Relaxed point defects in BaMoO4 (I41/a)

Each is one defect in a periodic cell, named by the atoms that it adds and removes. Nearby atoms may have rearranged, and its site needn't be the most stable one. Unless it was free, the lattice is the bulk crystal's, which may come from another functional.

One O vacancy (Ba10Mo10O39, charge +2), loosely relaxed in r2SCAN:
59
Lattice="8.4244 2.8081 -6.3783 -2.8081 8.4244 -6.3783 8.4244 2.8081 6.3783" pbc="T T T"
O 7.829 11.205 -10.28
O 6.33 8.555 -8.998
Ba 8.506 7.114 -7.959
Mo 5.637 9.856 -8.012
O 4.299 9.197 -7.054
O 6.818 5.004 -6.985
O 9.968 9.194 -7.006
O 6.923 10.562 -7.013
O 12.452 13.405 -5.994
O 1.262 7.557 -5.886
O 10.026 6.31 -5.751
O 4.296 6.457 -5.806
O 6.952 7.745 -5.832
O 9.817 12.082 -5.821
Ba 2.67 9.602 -4.908
Mo 11.205 12.724 -4.919
Ba 8.41 4.222 -4.836
Ba 2.879 4.345 -4.753
Mo -0.012 6.991 -4.8
Mo 11.338 7.012 -4.796
Mo 5.633 7.117 -4.837
Ba 8.489 9.841 -4.834
O 4.995 2.812 -3.908
O 5.007 8.47 -3.866
O 11.888 11.425 -3.932
O 0.711 5.757 -3.764
O 6.288 5.816 -3.84
O 10.665 8.333 -3.839
O 12.107 5.782 -3.747
O 9.083 11.408 -2.652
O 7.796 2.732 -2.637
O 2.179 2.824 -2.629
O 9.091 5.655 -2.634
O 3.55 5.824 -2.603
O 2.144 8.407 -2.578
O 7.932 8.386 -2.563
O 13.369 8.364 -2.561
Mo 2.769 1.463 -1.664
Ba 11.193 4.198 -1.683
Ba 11.177 9.892 -1.691
Ba 5.634 4.208 -1.648
Mo 8.457 6.971 -1.633
Mo 2.835 7.093 -1.605
Mo 14.039 7.081 -1.61
Ba 5.766 9.709 -1.581
O 1.395 0.789 -0.757
O 12.78 6.343 -0.677
O 7.085 6.365 -0.698
O 4.062 2.071 -0.62
O 9.784 7.444 -0.563
O 4.105 7.789 -0.594
O 4.183 4.901 0.569
O 7.079 9.112 0.643
O 7.049 3.487 0.709
Ba 5.566 7.091 1.551
Mo 7.75 3.886 2.239
O 9.282 3.118 2.449
O 7.817 5.607 2.476
O 6.613 3.119 3.564

One O vacancy (Ba10Mo10O39, charge +1, atomic moments summing to 0.9 μB), loosely relaxed in r2SCAN:
59
Lattice="8.4244 2.8081 -6.3783 -2.8081 8.4244 -6.3783 8.4244 2.8081 6.3783" pbc="T T T"
O 7.832 11.202 -10.286
O 6.354 8.61 -9.022
Ba 8.469 7.107 -7.991
Mo 5.647 9.879 -8.01
O 4.329 9.169 -7.057
O 9.952 9.205 -7.023
O 6.936 10.598 -7.026
O 6.917 5.07 -6.938
O 1.298 7.603 -5.892
O 12.476 13.389 -5.936
O 9.98 6.34 -5.797
O 4.328 6.373 -5.829
O 6.934 7.778 -5.823
O 9.828 12.07 -5.808
Ba 2.713 9.675 -4.913
Mo 11.206 12.714 -4.89
Ba 8.431 4.227 -4.839
Ba 2.867 4.297 -4.76
Mo 0.013 7.011 -4.831
Mo 11.293 7.028 -4.83
Mo 5.639 7.075 -4.847
Ba 8.448 9.869 -4.829
O 4.986 2.793 -3.871
O 4.96 8.376 -3.852
O 11.889 11.409 -3.912
O 0.732 5.774 -3.797
O 6.321 5.794 -3.84
O 12.025 5.752 -3.828
O 10.614 8.324 -3.838
O 6.373 11.359 -3.84
O 9.122 11.394 -2.65
O 7.779 2.747 -2.629
O 2.159 2.779 -2.632
O 9.096 5.67 -2.619
O 3.538 5.788 -2.608
O 2.155 8.397 -2.601
O 7.893 8.385 -2.575
O 13.429 8.415 -2.563
Mo 2.793 1.441 -1.663
Ba 11.239 4.224 -1.696
Ba 11.229 9.851 -1.692
Ba 5.653 4.21 -1.616
Mo 8.445 6.99 -1.633
Mo 2.832 7.077 -1.622
Ba 5.719 9.746 -1.607
Mo 14.059 7.129 -1.512
O 1.46 0.748 -0.715
O 12.759 6.306 -0.654
O 7.08 6.373 -0.699
O 4.081 2.09 -0.636
O 9.763 7.491 -0.562
O 4.098 7.773 -0.609
O 4.136 4.935 0.543
O 7.114 9.124 0.602
O 7.028 3.462 0.687
Ba 5.59 7.085 1.558
Mo 7.727 3.907 2.253
O 7.816 5.651 2.462
O 6.559 3.198 3.606

One Ba vacancy (Ba9Mo10O40, charge -2), relaxed in r2SCAN:
59
Lattice="8.4244 2.8081 -6.3783 -2.8081 8.4244 -6.3783 8.4244 2.8081 6.3783" pbc="T T T"
O 7.814 10.938 -10.06
O 6.311 8.423 -8.884
O 4.926 10.989 -8.86
Ba 8.443 6.894 -7.911
Mo 5.643 9.738 -7.89
O 6.776 4.901 -7.099
O 9.927 9.147 -6.997
O 4.348 9.038 -6.887
O 6.937 10.49 -6.927
O 10.122 6.404 -5.903
O 12.343 13.243 -5.903
O 6.927 7.715 -5.786
O 4.295 6.342 -5.741
O 1.32 7.693 -5.74
O 9.801 11.95 -5.745
Ba 2.853 4.214 -4.804
Mo 0.02 6.943 -4.78
Mo 11.309 7.035 -4.802
Mo 5.596 7.09 -4.781
Ba 2.763 9.82 -4.804
Ba 8.43 9.78 -4.777
Mo 11.157 12.613 -4.802
O 4.918 2.712 -3.797
O 0.685 5.589 -3.836
O 11.932 5.704 -3.797
O 10.556 8.334 -3.843
O 4.933 8.444 -3.837
O 11.908 11.313 -3.843
O 6.339 11.363 -3.792
O 6.225 5.901 -3.683
O 2.144 2.722 -2.654
O 13.251 8.282 -2.698
O 9.213 11.367 -2.696
O 3.486 5.713 -2.586
O 2.131 8.321 -2.587
O 9.117 5.858 -2.481
O 7.728 8.421 -2.506
Mo 2.898 1.428 -1.692
Ba 5.74 4.229 -1.67
Ba 11.11 4.189 -1.671
Mo 13.951 6.99 -1.692
Mo 2.808 7.017 -1.602
Ba 11.233 9.826 -1.603
Mo 8.397 7.107 -1.511
Ba 5.598 9.948 -1.531
O 1.648 0.71 -0.722
O 4.213 2.098 -0.699
O 12.636 6.321 -0.699
O 4.112 7.695 -0.617
O 7.104 6.353 -0.549
O 9.69 7.809 -0.507
O 7.155 3.485 0.591
O 4.237 4.893 0.632
O 9.694 4.932 0.59
O 7.115 9.125 0.592
Mo 8.425 4.209 1.588
Ba 5.61 7.062 1.601
O 7.703 5.478 2.586
O 6.282 2.888 3.725

One Ba vacancy (Ba9Mo10O40, charge -1, atomic moments summing to 0.8 μB), relaxed in r2SCAN:
59
Lattice="8.4244 2.8081 -6.3783 -2.8081 8.4244 -6.3783 8.4244 2.8081 6.3783" pbc="T T T"
O 7.815 10.936 -10.053
O 6.316 8.421 -8.893
O 4.93 10.983 -8.875
Ba 8.434 6.884 -7.915
Mo 5.646 9.736 -7.896
O 6.767 4.895 -7.089
O 9.936 9.134 -6.997
O 4.357 9.033 -6.889
O 6.939 10.486 -6.934
O 10.122 6.408 -5.904
O 12.344 13.239 -5.904
O 6.921 7.713 -5.79
O 4.295 6.34 -5.738
O 1.321 7.695 -5.737
O 9.807 11.942 -5.748
Ba 2.848 4.21 -4.809
Mo 0.026 6.938 -4.783
Mo 11.307 7.048 -4.804
Mo 5.591 7.095 -4.783
Ba 2.77 9.824 -4.81
Ba 8.424 9.782 -4.781
Mo 11.157 12.602 -4.803
O 4.917 2.702 -3.792
O 0.689 5.587 -3.839
O 11.934 5.714 -3.792
O 10.559 8.343 -3.842
O 4.929 8.447 -3.839
O 11.905 11.306 -3.842
O 6.347 11.367 -3.787
O 6.224 5.904 -3.675
O 2.147 2.729 -2.651
O 13.246 8.273 -2.698
O 9.219 11.376 -2.696
O 3.499 5.718 -2.59
O 2.117 8.316 -2.591
O 9.113 5.862 -2.493
O 7.724 8.422 -2.513
Mo 2.901 1.439 -1.686
Ba 5.753 4.223 -1.658
Ba 11.096 4.195 -1.657
Mo 13.948 6.979 -1.685
Mo 2.807 7.017 -1.604
Ba 11.233 9.825 -1.599
Mo 8.394 7.109 -1.515
Ba 5.607 9.958 -1.536
O 1.658 0.716 -0.712
O 4.214 2.106 -0.693
O 12.636 6.313 -0.692
O 7.101 6.357 -0.555
O 4.102 7.709 -0.618
O 9.681 7.813 -0.507
O 7.161 3.479 0.592
O 4.232 4.9 0.629
O 9.688 4.938 0.592
O 7.121 9.128 0.589
Mo 8.424 4.208 1.591
Ba 5.616 7.06 1.596
O 7.694 5.474 2.592
O 6.278 2.88 3.728

One Mo vacancy (Ba10Mo9O40, charge -6), loosely relaxed in r2SCAN:
59
Lattice="8.4244 2.8081 -6.3783 -2.8081 8.4244 -6.3783 8.4244 2.8081 6.3783" pbc="T T T"
O 7.808 11.148 -10.165
O 6.198 8.682 -8.72
Ba 8.307 7.043 -7.943
Mo 5.465 10.037 -7.659
O 9.93 9.181 -6.971
O 6.824 4.937 -6.856
O 7.022 10.581 -6.932
O 4.46 8.719 -6.796
O 9.914 6.399 -5.787
O 9.935 11.98 -5.798
O 12.555 13.257 -5.785
O 4.253 6.265 -5.676
O 6.992 7.648 -5.665
O 1.362 7.775 -5.676
Ba 2.757 4.13 -4.963
Ba 2.862 9.911 -4.963
Ba 8.425 4.214 -4.784
Mo 0.023 7.038 -4.787
Mo 5.593 7 -4.788
Mo 11.213 7.043 -4.785
Mo 11.254 12.613 -4.785
Ba 8.343 9.88 -4.607
O 4.989 2.775 -3.904
O 11.86 5.647 -3.904
O 10.479 8.382 -3.896
O 11.986 11.274 -3.895
O 0.657 5.723 -3.771
O 6.233 5.7 -3.786
O 4.961 8.316 -3.772
O 7.04 11.418 -3.026
O 12.937 8.185 -2.769
O 9.526 11.469 -2.77
O 7.701 2.614 -2.709
O 9.147 5.813 -2.709
O 2.056 2.811 -2.639
O 3.456 5.716 -2.597
O 2.161 8.323 -2.598
O 7.842 8.167 -2.337
Mo 2.597 1.253 -1.911
Mo 14.251 7.172 -1.908
Ba 5.593 4.094 -1.626
Ba 11.257 4.329 -1.626
Mo 2.809 7.021 -1.595
Ba 5.729 9.804 -1.567
Ba 11.234 9.828 -1.595
Mo 8.575 6.811 -1.279
O 3.958 1.985 -0.856
O 12.892 6.438 -0.853
O 4.113 7.669 -0.592
O 1.599 0.678 -0.482
O 7.021 6.267 -0.549
O 9.581 8.129 -0.415
O 7.203 2.785 -0.165
O 9.652 5.64 -0.166
O 4.109 4.866 0.582
O 7.049 9.198 0.714
Ba 5.698 6.966 1.775
O 6.999 5.433 3.354
O 6.367 2.806 3.742

One Mo vacancy (Ba10Mo9O40, charge -5, atomic moments summing to 0.9 μB), loosely relaxed in r2SCAN:
59
Lattice="8.4244 2.8081 -6.3783 -2.8081 8.4244 -6.3783 8.4244 2.8081 6.3783" pbc="T T T"
O 7.816 11.144 -10.147
O 6.191 8.625 -8.719
Ba 8.335 6.983 -7.949
Mo 5.552 10.032 -7.728
O 9.938 9.165 -6.968
O 7.11 10.584 -7.028
O 6.793 4.934 -6.851
O 4.438 8.815 -6.827
O 9.904 6.399 -5.792
O 9.934 11.98 -5.807
O 12.566 13.254 -5.79
O 4.255 6.334 -5.679
O 1.36 7.705 -5.679
O 6.985 7.67 -5.656
Ba 2.825 4.156 -4.907
Ba 2.798 9.887 -4.909
Ba 8.423 4.21 -4.826
Mo 0.015 7.019 -4.761
Mo 5.6 7.019 -4.762
Mo 11.203 7.056 -4.799
Mo 11.265 12.599 -4.798
Ba 8.34 9.927 -4.627
O 5.026 2.764 -3.902
O 11.826 5.658 -3.901
O 10.457 8.376 -3.897
O 12.008 11.277 -3.897
O 0.646 5.69 -3.757
O 6.223 5.701 -3.769
O 4.97 8.346 -3.755
O 7.041 11.48 -3.042
O 12.927 8.194 -2.774
O 9.536 11.466 -2.778
O 7.768 2.645 -2.7
O 9.078 5.778 -2.703
O 2.133 2.852 -2.598
O 3.474 5.721 -2.593
O 2.147 8.321 -2.592
O 7.847 8.224 -2.341
Mo 2.623 1.252 -1.905
Mo 14.22 7.175 -1.898
Ba 5.564 4.044 -1.609
Ba 11.292 4.377 -1.612
Mo 2.811 7.02 -1.588
Ba 11.234 9.83 -1.606
Ba 5.701 9.869 -1.573
Mo 8.488 6.817 -1.357
O 3.999 1.944 -0.825
O 12.842 6.484 -0.82
O 6.939 6.259 -0.646
O 4.107 7.681 -0.586
O 1.623 0.687 -0.481
O 9.605 8.03 -0.452
O 7.301 2.739 -0.101
O 9.561 5.694 -0.11
O 4.112 4.867 0.574
O 7.059 9.175 0.718
Ba 5.703 6.922 1.759
O 6.998 5.365 3.344
O 6.282 2.764 3.79

One interstitial O atom (Ba10Mo10O41, charge -2), loosely relaxed in r2SCAN:
61
Lattice="8.4244 2.8081 -6.3783 -2.8081 8.4244 -6.3783 8.4244 2.8081 6.3783" pbc="T T T"
O 7.767 11.043 -10.196
O 6.302 8.611 -8.955
Ba 8.644 7.204 -8.076
Mo 5.539 9.842 -7.928
O 9.385 9.643 -7.356
O 6.913 4.886 -6.952
O 4.254 9.084 -6.956
O 6.742 10.523 -6.843
O 6.991 7.657 -5.921
O 1.267 7.765 -5.854
O 4.342 6.245 -5.824
O 11.289 10.275 -5.765
O 12.502 13.053 -5.848
O 9.917 6.365 -5.72
O 9.572 12.334 -5.376
Mo -0.03 6.997 -4.915
Mo 5.673 7.023 -4.933
Ba 2.862 4.063 -4.814
Ba 8.341 4.133 -4.758
Ba 2.811 9.849 -4.784
Ba 8.575 9.814 -4.837
Mo 11.189 12.669 -4.706
Mo 11.217 6.883 -4.63
O 0.683 5.648 -4.045
O 4.998 8.379 -4.043
O 5.245 2.981 -3.893
O 6.284 11.332 -3.859
O 6.319 5.807 -3.825
O 11.853 5.494 -3.729
O 10.547 8.155 -3.602
O 11.847 11.575 -3.481
O 2.151 2.565 -2.648
O 9.171 5.652 -2.603
O 7.779 8.241 -2.573
O 13.376 8.379 -2.591
O 7.734 2.779 -2.493
O 9.066 11.218 -2.481
O 2.63 8.584 -2.228
O 2.944 5.465 -2.063
Ba 5.513 9.664 -1.733
Mo 2.782 1.33 -1.553
Mo 8.529 6.966 -1.594
Mo 14.072 7.059 -1.635
Ba 11.243 9.802 -1.567
Ba 11.321 3.939 -1.52
Ba 5.46 4.489 -1.544
Mo 2.83 7.1 -1.215
O 4.717 7.165 -1.109
O 12.77 6.301 -0.707
O 4.078 2.092 -0.616
O 9.822 7.691 -0.611
O 1.457 0.718 -0.548
O 7.31 6.286 -0.53
O 9.674 4.9 0.541
O 7.06 9.173 0.491
O 7.038 3.551 0.605
O 4.146 4.736 0.841
Ba 5.416 7.135 1.506
Mo 8.387 4.218 1.555
O 7.765 5.527 2.567
O 6.362 3.02 3.697

One interstitial Ba atom (Ba11Mo10O40, charge +2), loosely relaxed in r2SCAN:
61
Lattice="8.4244 2.8081 -6.3783 -2.8081 8.4244 -6.3783 8.4244 2.8081 6.3783" pbc="T T T"
O 7.673 11.14 -10.014
O 6.322 8.556 -9.017
Mo 5.565 9.787 -8.004
Ba 8.275 6.944 -7.947
O 6.962 4.733 -7.089
O 9.794 8.943 -7.045
O 4.304 9.069 -6.988
O 6.847 10.515 -7.017
O 10.178 12.046 -5.764
O 9.866 6.397 -5.75
O 6.798 7.787 -5.712
O 1.193 7.714 -5.645
O 4.216 6.465 -5.548
O 12.702 13.176 -5.45
Ba 2.762 9.908 -4.963
Ba 8.485 9.845 -4.927
Ba 2.82 4.138 -4.824
Ba 8.419 4.236 -4.769
Mo 11.23 6.98 -4.782
Mo 5.571 7.131 -4.627
Mo 0.046 7.02 -4.493
Mo 11.288 12.635 -4.5
O 11.753 5.625 -3.761
O 6.332 5.796 -3.754
O 10.715 8.367 -3.822
O 4.832 2.683 -3.631
O 6.088 11.321 -3.591
O 11.786 11.253 -3.551
O 0.91 5.827 -3.473
O 4.997 8.428 -3.516
O 8.125 8.103 -2.868
O 7.588 2.581 -2.648
O 2.042 2.751 -2.62
O 3.489 5.45 -2.642
O 2.038 8.192 -2.642
O 8.866 11.257 -2.524
O 8.937 5.311 -2.403
O 13.355 8.83 -2.341
Mo 2.61 6.699 -1.775
Mo 8.48 6.842 -1.67
Mo 13.974 7.305 -1.739
Mo 2.802 1.521 -1.63
Ba 5.704 4.299 -1.584
Ba 11.106 4.183 -1.508
Ba 6.765 9.774 -1.537
Ba 3.543 9.851 -1.463
Ba 11.082 9.817 -1.449
O 12.818 6.343 -0.79
O 4.199 2.125 -0.745
O 7.021 6.631 -0.709
O 3.856 7.393 -0.73
O 9.792 7.47 -0.675
O 1.579 0.905 -0.517
O 7.184 3.552 0.563
O 4.2 4.706 0.644
O 9.783 4.747 0.786
O 7.24 9.023 0.913
Ba 5.472 7.021 1.584
Mo 8.368 4.201 1.7
O 7.679 5.625 2.507
O 6.05 3.452 3.304

One interstitial Ba atom (Ba11Mo10O40, charge +1, atomic moments summing to 0.9 μB), loosely relaxed in r2SCAN:
61
Lattice="8.4244 2.8081 -6.3783 -2.8081 8.4244 -6.3783 8.4244 2.8081 6.3783" pbc="T T T"
O 7.656 11.138 -10.027
O 6.312 8.567 -9.002
Mo 5.551 9.79 -7.984
Ba 8.296 6.983 -7.947
O 6.982 4.757 -7.084
O 9.775 8.99 -7.036
O 4.293 9.063 -6.968
O 6.829 10.518 -6.995
O 9.861 6.381 -5.75
O 10.134 12.095 -5.764
O 1.221 7.729 -5.654
O 6.811 7.796 -5.72
O 4.248 6.446 -5.579
O 12.74 13.117 -5.437
Ba 2.758 9.899 -4.929
Ba 8.519 9.871 -4.926
Ba 2.842 4.126 -4.815
Ba 8.403 4.197 -4.766
Mo 11.224 6.966 -4.781
Mo 5.583 7.13 -4.641
Mo 0.078 7.036 -4.495
Mo 11.282 12.642 -4.469
O 11.747 5.613 -3.759
O 6.364 5.807 -3.765
O 10.706 8.349 -3.815
O 4.803 2.699 -3.601
O 11.78 11.216 -3.551
O 6.098 11.338 -3.596
O 0.918 5.812 -3.496
O 5.001 8.428 -3.544
O 8.132 8.129 -2.854
O 3.538 5.464 -2.693
O 1.977 8.208 -2.685
O 7.576 2.592 -2.62
O 2.028 2.738 -2.606
O 8.865 11.245 -2.512
O 8.947 5.325 -2.416
O 13.363 8.815 -2.38
Mo 2.609 6.692 -1.811
Mo 8.491 6.854 -1.671
Mo 13.999 7.308 -1.745
Mo 2.801 1.509 -1.622
Ba 5.672 4.323 -1.586
Ba 11.11 4.156 -1.51
Ba 6.712 9.76 -1.545
Ba 11.095 9.81 -1.457
Ba 3.459 9.798 -1.408
O 12.825 6.363 -0.801
O 4.188 2.121 -0.726
O 7.035 6.637 -0.71
O 3.898 7.36 -0.725
O 9.811 7.466 -0.676
O 1.579 0.886 -0.51
O 7.169 3.551 0.566
O 4.201 4.689 0.661
O 9.76 4.762 0.777
O 7.284 9.027 0.9
Ba 5.441 7.073 1.556
Mo 8.353 4.21 1.698
O 7.664 5.633 2.507
O 6.079 3.421 3.324

O in place of one Ba atom (Ba9Mo10O41, charge +2, atomic moments summing to 1.7 μB), loosely relaxed in r2SCAN:
60
Lattice="8.4244 2.8081 -6.3783 -2.8081 8.4244 -6.3783 8.4244 2.8081 6.3783" pbc="T T T"
O 7.277 11.157 -9.855
O 6.516 8.446 -8.852
Mo 5.761 9.771 -8.039
Ba 8.484 6.698 -7.795
O 4.357 9.257 -7.186
O 9.806 9.086 -7.081
O 6.851 4.811 -6.998
O 6.886 10.585 -7.019
O 10.201 6.301 -5.852
O 6.823 7.825 -5.868
O 4.276 6.427 -5.757
O 12.397 13.308 -5.823
O 1.305 7.618 -5.724
O 9.874 11.959 -5.679
Ba 2.881 4.196 -4.817
Mo 11.343 7.045 -4.779
Mo 5.595 7.119 -4.796
Ba 8.428 9.796 -4.793
Ba 2.846 9.897 -4.802
Mo 11.224 12.618 -4.749
Mo 0.159 7.034 -4.566
O 8.838 3.035 -3.988
O 0.683 5.536 -3.875
O 10.542 8.324 -3.845
O 4.898 8.429 -3.822
O 6.333 11.336 -3.809
O 12.079 11.381 -3.775
O 4.969 2.694 -3.687
O 12.02 5.76 -3.732
O 6.267 5.871 -3.745
O 7.889 2.675 -3.069
O 1.404 8.039 -2.989
O 9.306 11.412 -2.728
O 2.241 2.765 -2.6
O 3.389 5.77 -2.637
O 13.364 8.296 -2.644
O 7.757 8.394 -2.612
O 8.984 5.671 -2.489
Mo 2.49 7.034 -1.826
Mo 2.989 1.468 -1.664
Ba 5.631 4.374 -1.607
Mo 14.022 6.973 -1.636
Mo 8.382 7.053 -1.605
Ba 11.247 9.734 -1.646
Ba 11.215 4.439 -1.533
Ba 5.659 9.948 -1.528
O 3.645 7.992 -0.946
O 1.753 0.723 -0.691
O 4.303 2.105 -0.667
O 12.703 6.379 -0.611
O 7.02 6.519 -0.594
O 9.708 7.7 -0.627
O 7.188 3.522 0.524
O 4.223 4.969 0.635
O 9.712 4.958 0.637
O 7.167 9.378 0.914
Mo 8.433 4.207 1.595
Ba 5.667 7.011 1.615
O 7.698 5.442 2.626
O 6.28 2.809 3.814

O in place of one Ba atom (Ba9Mo10O41, charge -2), loosely relaxed in r2SCAN:
60
Lattice="8.4244 2.8081 -6.3783 -2.8081 8.4244 -6.3783 8.4244 2.8081 6.3783" pbc="T T T"
O 7.853 10.93 -10.074
O 6.328 8.432 -8.896
O 4.946 10.97 -8.868
Ba 8.477 6.914 -7.938
Mo 5.651 9.727 -7.881
O 6.784 4.944 -7.177
O 9.911 9.175 -6.968
O 4.302 9.046 -6.93
O 6.924 10.531 -6.924
O 6.837 7.896 -5.981
O 10.127 6.395 -5.91
O 12.366 13.239 -5.903
O 1.343 7.672 -5.754
O 4.335 6.354 -5.749
O 9.808 11.978 -5.735
Mo 5.677 7.1 -4.896
Ba 2.866 4.19 -4.793
Mo 0.037 6.926 -4.797
Mo 11.303 7.021 -4.796
Ba 2.776 9.782 -4.797
Ba 8.428 9.804 -4.771
Mo 11.176 12.625 -4.798
O 6.929 5.684 -4.446
O 0.694 5.568 -3.852
O 10.538 8.324 -3.852
O 5.023 8.445 -3.924
O 11.905 11.304 -3.852
O 4.948 2.722 -3.781
O 11.928 5.688 -3.793
O 6.361 11.37 -3.761
O 6.084 6.094 -3.274
O 13.22 8.254 -2.74
O 9.218 11.355 -2.679
O 2.152 2.701 -2.648
O 2.175 8.292 -2.592
O 3.442 5.639 -2.531
O 7.759 8.409 -2.485
O 9.142 5.845 -2.431
Mo 2.88 1.402 -1.674
Ba 11.125 4.179 -1.667
Mo 13.955 6.989 -1.726
Ba 5.737 4.131 -1.58
Mo 2.814 6.988 -1.581
Ba 11.22 9.807 -1.626
Mo 8.404 7.091 -1.474
Ba 5.598 9.905 -1.548
O 1.622 0.678 -0.721
O 4.18 2.066 -0.658
O 12.662 6.341 -0.689
O 4.136 7.662 -0.617
O 7.134 6.324 -0.489
O 9.7 7.802 -0.478
O 7.172 3.447 0.622
O 4.237 4.879 0.644
O 9.709 4.925 0.614
O 7.123 9.119 0.581
Mo 8.437 4.2 1.606
Ba 5.619 7.06 1.608
O 7.7 5.465 2.597
O 6.281 2.862 3.721

O in place of one Ba atom (Ba9Mo10O41, charge -4), loosely relaxed in r2SCAN:
60
Lattice="8.4244 2.8081 -6.3783 -2.8081 8.4244 -6.3783 8.4244 2.8081 6.3783" pbc="T T T"
O 7.791 10.747 -10.25
O 6.308 8.09 -8.801
O 4.617 10.251 -8.726
Ba 8.511 6.851 -7.952
Mo 5.649 9.347 -7.713
O 6.742 4.932 -7.154
O 9.934 9.124 -7.077
O 6.876 10.423 -7
O 4.408 8.692 -6.555
O 10.142 6.416 -5.952
O 6.863 7.84 -5.976
O 12.335 13.224 -5.937
O 4.256 6.222 -5.774
O 1.365 7.814 -5.775
O 9.765 11.951 -5.813
Mo 0.123 6.829 -4.942
Mo 11.328 7.101 -4.874
Mo 5.501 7.21 -4.949
Ba 8.422 9.81 -4.86
Mo 11.138 12.542 -4.869
Ba 2.917 4.149 -4.807
Ba 2.709 9.888 -4.813
O 10.599 8.477 -4.011
O 11.858 11.162 -4.005
O 0.747 5.558 -3.852
O 6.258 6.107 -3.872
O 4.883 8.491 -3.866
O 4.925 2.623 -3.832
O 11.926 5.788 -3.836
O 6.366 11.373 -3.794
O 13.198 8.28 -2.762
O 9.27 11.373 -2.767
O 2.159 2.7 -2.689
O 3.508 5.739 -2.673
O 2.118 8.3 -2.676
O 8.433 4.218 -2.448
O 7.748 8.76 -2.408
O 9.444 6.603 -2.323
Ba 6.18 4.214 -1.93
Ba 10.686 4.208 -1.922
Mo 2.944 1.412 -1.741
Mo 2.809 7.018 -1.687
Mo 13.91 7.009 -1.738
Ba 11.231 9.819 -1.644
Ba 5.53 9.992 -1.572
Mo 8.399 7.499 -1.318
O 1.688 0.676 -0.782
O 4.239 2.069 -0.743
O 12.616 6.35 -0.74
O 4.105 7.722 -0.694
O 7.166 6.42 -0.619
O 9.635 8.151 -0.152
O 7.182 9.001 0.414
O 7.165 3.459 0.613
O 4.279 4.891 0.569
O 9.693 4.959 0.62
Ba 5.616 7.032 1.519
Mo 8.426 4.21 1.585
O 7.674 5.472 2.58
O 6.269 2.912 3.69

O in place of one Ba atom (Ba9Mo10O41, charge +1, atomic moments summing to 0.9 μB), loosely relaxed in r2SCAN:
60
Lattice="8.4244 2.8081 -6.3783 -2.8081 8.4244 -6.3783 8.4244 2.8081 6.3783" pbc="T T T"
O 7.303 11.133 -9.844
O 6.53 8.431 -8.849
Mo 5.787 9.759 -8.027
Ba 8.505 6.688 -7.804
O 4.373 9.261 -7.178
O 9.794 9.098 -7.076
O 6.849 4.824 -7.013
O 6.911 10.58 -7.006
O 6.831 7.827 -5.863
O 10.184 6.323 -5.847
O 4.244 6.456 -5.762
O 12.431 13.256 -5.812
O 1.283 7.639 -5.715
O 9.868 11.982 -5.691
Ba 2.911 4.193 -4.816
Mo 11.345 7.03 -4.78
Mo 5.574 7.133 -4.796
Ba 8.442 9.798 -4.77
Ba 2.838 9.899 -4.815
Mo 11.22 12.629 -4.74
Mo 0.149 7.026 -4.562
O 8.85 3.03 -3.967
O 0.698 5.539 -3.863
O 12.008 5.731 -3.751
O 10.562 8.318 -3.833
O 4.884 8.454 -3.82
O 6.321 11.343 -3.819
O 4.992 2.722 -3.728
O 6.216 5.9 -3.749
O 12.056 11.381 -3.737
O 7.908 2.661 -3.023
O 1.432 8.042 -2.985
O 9.295 11.371 -2.714
O 2.238 2.727 -2.638
O 3.374 5.74 -2.618
O 13.365 8.328 -2.649
O 7.772 8.417 -2.573
O 8.982 5.694 -2.479
Mo 2.495 7.025 -1.819
Mo 2.987 1.428 -1.688
Mo 14.023 7 -1.656
Ba 5.642 4.357 -1.645
Mo 8.376 7.07 -1.583
Ba 11.226 9.747 -1.633
Ba 11.213 4.437 -1.542
Ba 5.654 9.958 -1.526
O 3.668 7.958 -0.935
O 1.731 0.717 -0.712
O 4.305 2.082 -0.687
O 12.698 6.395 -0.642
O 7.005 6.524 -0.585
O 9.707 7.701 -0.594
O 7.192 3.528 0.509
O 4.238 4.939 0.633
O 9.715 4.959 0.627
O 7.165 9.352 0.916
Mo 8.43 4.217 1.584
Ba 5.621 7.024 1.601
O 7.687 5.46 2.602
O 6.286 2.838 3.787

O in place of one Ba atom (Ba9Mo10O41, charge -1, atomic moments summing to 0.9 μB), loosely relaxed in r2SCAN:
60
Lattice="8.4244 2.8081 -6.3783 -2.8081 8.4244 -6.3783 8.4244 2.8081 6.3783" pbc="T T T"
O 7.798 10.954 -10.067
O 6.356 8.394 -8.833
O 4.753 10.727 -8.646
Ba 8.536 6.869 -7.955
Mo 5.707 9.613 -7.743
O 6.795 4.964 -7.158
O 9.998 9.131 -6.997
O 7.009 10.503 -6.96
O 4.598 8.721 -6.561
O 10.127 6.376 -5.88
O 6.978 7.845 -5.892
O 1.319 7.697 -5.752
O 12.423 13.267 -5.84
O 4.207 6.326 -5.729
O 9.826 12.041 -5.738
Mo 5.49 7.339 -5.087
Ba 2.827 4.152 -4.814
Mo 0.022 6.955 -4.779
Mo 11.304 7.04 -4.789
Ba 8.521 9.849 -4.769
Ba 2.694 9.853 -4.775
Mo 11.195 12.653 -4.777
O 6.51 5.479 -4.592
O 4.927 8.511 -3.908
O 4.972 2.757 -3.767
O 0.693 5.598 -3.838
O 11.925 5.728 -3.762
O 10.532 8.33 -3.834
O 11.877 11.296 -3.841
O 6.382 11.364 -3.787
O 6.228 6.23 -3.503
O 13.233 8.295 -2.727
O 2.196 2.711 -2.637
O 3.558 5.711 -2.62
O 2.15 8.304 -2.599
O 9.199 11.342 -2.643
O 9.031 5.79 -2.516
O 7.719 8.389 -2.523
Ba 11.144 4.222 -1.671
Mo 13.967 7.02 -1.725
Mo 2.917 1.422 -1.648
Ba 5.724 4.196 -1.589
Mo 2.856 7.007 -1.627
Ba 11.184 9.789 -1.624
Mo 8.386 7.073 -1.527
Ba 5.623 9.982 -1.516
O 1.649 0.751 -0.669
O 4.26 2.079 -0.678
O 12.683 6.362 -0.69
O 4.159 7.705 -0.659
O 9.715 7.746 -0.556
O 7.096 6.336 -0.544
O 7.18 3.381 0.586
O 4.239 4.883 0.64
O 9.674 4.902 0.57
O 7.132 9.123 0.589
Mo 8.422 4.17 1.581
Ba 5.61 7.077 1.596
O 7.692 5.447 2.563
O 6.297 2.896 3.719
